Relaxed crystal structures

K2LiAlF6 (Fm-3m), relaxed in PBE:
{"group": "Fm-3m", "cell": {"a": 7.985}, "sites": [["K", "8c", 0.25, 0.25, 0.25], ["Li", "4a", 0, 0, 0], ["Al", "4b", 0.5, 0.5, 0.5], ["F", "24e", 0.2689, 0, 0]]}

Na2LiAlF6 (Fm-3m), relaxed in PBE:
{"group": "Fm-3m", "cell": {"a": 7.649}, "sites": [["Na", "8c", 0.25, 0.25, 0.25], ["Li", "4a", 0, 0, 0], ["Al", "4b", 0.5, 0.5, 0.5], ["F", "24e", 0.2621, 0, 0]]}

Cs2NaLuF6 (Fm-3m), relaxed in PBE:
{"group": "Fm-3m", "cell": {"a": 9.151}, "sites": [["Cs", "8c", 0.25, 0.25, 0.25], ["Na", "4a", 0, 0, 0], ["Lu", "4b", 0.5, 0.5, 0.5], ["F", "24e", 0.2639, 0, 0]]}

K2MgBeF6 (Fm-3m), relaxed in PBE:
{"group": "Fm-3m", "cell": {"a": 7.77}, "sites": [["K", "8c", 0.25, 0.25, 0.25], ["Mg", "4a", 0, 0, 0], ["Be", "4b", 0.5, 0.5, 0.5], ["F", "24e", 0.2639, 0, 0]]}

Cs2CaMgF6 (Fm-3m), relaxed in PBE:
{"group": "Fm-3m", "cell": {"a": 8.803}, "sites": [["Cs", "8c", 0.25, 0.25, 0.25], ["Ca", "4a", 0, 0, 0], ["Mg", "4b", 0.5, 0.5, 0.5], ["F", "24e", 0.2637, 0, 0]]}

NaLiBa2F6 (Fm-3m), relaxed in PBE:
{"group": "Fm-3m", "cell": {"a": 8.284}, "sites": [["Ba", "8c", 0.25, 0.25, 0.25], ["Na", "4a", 0, 0, 0], ["Li", "4b", 0.5, 0.5, 0.5], ["F", "24e", 0.2603, 0, 0]]}
